Relaxed point defects in SbBiSm2 (R-3m)

Each is one defect in a periodic cell, named by the atoms that it adds and removes. Nearby atoms may have rearranged, and its site needn't be the most stable one. Unless it was free, the lattice is the bulk crystal's, which may come from another functional.

One Sm vacancy (Bi12Sb12Sm23), relaxed in r2SCAN:
47
Lattice="-11.2546 1.2996 7.355 2.2509 1.2996 -14.71 -4.5018 -10.3965 7.355" pbc="T T T"
Bi 0.044 0.025 -11.004
Sm 0.024 -2.567 -9.156
Sm -2.211 1.305 -9.156
Sb -2.259 -1.304 -7.34
Sm -6.762 -3.904 -5.562
Sm 0.029 0.017 -5.596
Sm -4.49 -7.807 -5.534
Sm -2.251 -3.919 -5.543
Sm -9.006 0.015 -5.534
Sm -4.52 0.01 -5.543
Bi -2.25 -6.552 -3.651
Bi -6.758 -6.503 -3.679
Bi -9.011 -2.601 -3.679
Bi -4.506 -2.602 -3.671
Bi -6.799 1.327 -3.651
Sm -9.002 -5.197 -1.799
Sm -4.488 -5.239 -1.799
Sm -6.781 -1.267 -1.799
Sm -2.251 -1.3 -1.804
Sb -9.005 -7.796 -0.003
Sb -4.512 -7.795 0.003
Sb -11.254 -3.9 -0.003
Sb -6.74 -3.892 0
Sb -2.252 -3.901 -0.001
Sb -9.007 -0.011 0.003
Sb -4.504 0 -0.001
Sb -0.003 -0.002 -0.007
Sm -11.27 -6.507 1.819
Sm -6.742 -6.502 1.795
Sm -9.002 -2.588 1.795
Sm -4.485 -2.59 1.814
Bi -6.756 -9.1 3.679
Bi -9.003 -5.198 3.676
Bi -4.491 -5.195 3.681
Bi -11.259 -1.301 3.679
Bi -6.745 -1.292 3.681
Sm -9.042 -7.795 5.563
Sm -4.504 -7.794 5.552
Sm -11.272 -3.933 5.563
Sm -6.75 -3.897 5.551
Sm -9.002 -0.003 5.552
Sb -11.243 -6.491 7.355
Sb -6.751 -6.5 7.35
Sb -9.005 -2.596 7.35
Sm -11.28 -9.08 9.111
Sm -13.503 -5.229 9.111
Bi -13.503 -7.796 11.034

One Bi vacancy (Bi11Sb12Sm24), relaxed in r2SCAN:
47
Lattice="-11.2546 1.2996 7.355 2.2509 1.2996 -14.71 -4.5018 -10.3965 7.355" pbc="T T T"
Bi 0.003 0.002 -11.033
Sm -0.001 -2.614 -9.164
Sm -2.264 1.306 -9.164
Sb -2.248 -1.298 -7.356
Sm -0.06 -0.035 -5.612
Sm -4.497 -7.804 -5.539
Sm -6.767 -3.907 -5.543
Sm -2.252 -3.901 -5.543
Sm -9.007 0.007 -5.539
Sm -4.504 0 -5.543
Bi -6.786 -6.498 -3.68
Bi -2.253 -6.494 -3.678
Bi -9.021 -2.628 -3.68
Bi -4.502 -2.599 -3.678
Bi -6.751 1.296 -3.678
Sm -4.5 -5.198 -1.812
Sm -6.751 -1.298 -1.812
Sm -2.237 -1.291 -1.812
Sm -8.943 -5.163 -1.743
Sb -9.016 -7.788 -0.021
Sb -4.49 -7.806 0.021
Sb -11.253 -3.914 -0.021
Sb -6.755 -3.9 0.001
Sb -2.254 -3.902 0.003
Sb -9.006 0.015 0.021
Sb -4.507 -0.001 0.003
Sm -11.249 -6.495 1.798
Sm -6.739 -6.505 1.809
Sm -9.003 -2.584 1.809
Sm -4.498 -2.597 1.81
Bi -6.72 -9.096 3.68
Bi -9.007 -5.2 3.678
Bi -4.49 -5.219 3.678
Bi -11.238 -1.271 3.68
Bi -6.765 -1.279 3.678
Sm -9.009 -7.791 5.539
Sm -11.252 -3.906 5.539
Sm -6.757 -3.901 5.545
Sm -13.511 -7.8 5.557
Sm -4.556 -7.764 5.611
Sm -9.001 -0.064 5.611
Sb -11.263 -6.503 7.374
Sb -6.748 -6.497 7.352
Sb -9 -2.595 7.352
Sm -11.201 -9.131 9.099
Sm -13.508 -5.135 9.099
Sb -15.748 -9.092 14.691

One Sb vacancy (Bi12Sb11Sm24), relaxed in r2SCAN:
47
Lattice="-11.2546 1.2996 7.355 2.2509 1.2996 -14.71 -4.5018 -10.3965 7.355" pbc="T T T"
Bi 0.011 0.006 -11.059
Sm -0.001 -2.587 -9.144
Sm -2.241 1.293 -9.144
Sb -2.247 -1.297 -7.355
Sm -6.758 -3.902 -5.561
Sm -2.252 -3.911 -5.558
Sm -4.513 0.006 -5.558
Sm -4.562 -7.761 -5.505
Sm -9.002 -0.07 -5.505
Sm -0.005 -0.003 -5.549
Bi -6.75 -6.497 -3.68
Bi -2.249 -6.515 -3.704
Bi -9.002 -2.597 -3.68
Bi -4.501 -2.598 -3.678
Bi -6.767 1.31 -3.704
Sm -9.015 -5.205 -1.792
Sm -4.504 -5.204 -1.795
Sm -6.759 -1.299 -1.795
Sm -2.314 -1.336 -1.849
Sb -9.02 -7.799 -0.002
Sb -4.502 -7.797 0
Sb -11.265 -3.912 -0.002
Sb -6.753 -3.899 0
Sb -2.241 -3.885 0.002
Sb -9.003 -0.001 0
Sb -4.485 0.002 0.002
Sm -11.191 -6.461 1.849
Sm -6.747 -6.499 1.795
Sm -9.001 -2.594 1.795
Sm -4.49 -2.593 1.792
Bi -6.739 -9.107 3.704
Bi -9.005 -5.199 3.678
Bi -4.503 -5.2 3.68
Bi -11.257 -1.282 3.704
Bi -6.755 -1.3 3.68
Sm -13.5 -7.794 5.549
Sm -4.503 -7.727 5.505
Sm -8.943 -0.036 5.505
Sm -8.993 -7.803 5.558
Sm -11.254 -3.886 5.558
Sm -6.747 -3.896 5.561
Sb -11.259 -6.5 7.355
Sb -6.747 -6.508 7.355
Sb -9.01 -2.588 7.355
Sm -11.264 -9.09 9.144
Sm -13.504 -5.21 9.144
Bi -13.516 -7.804 11.059
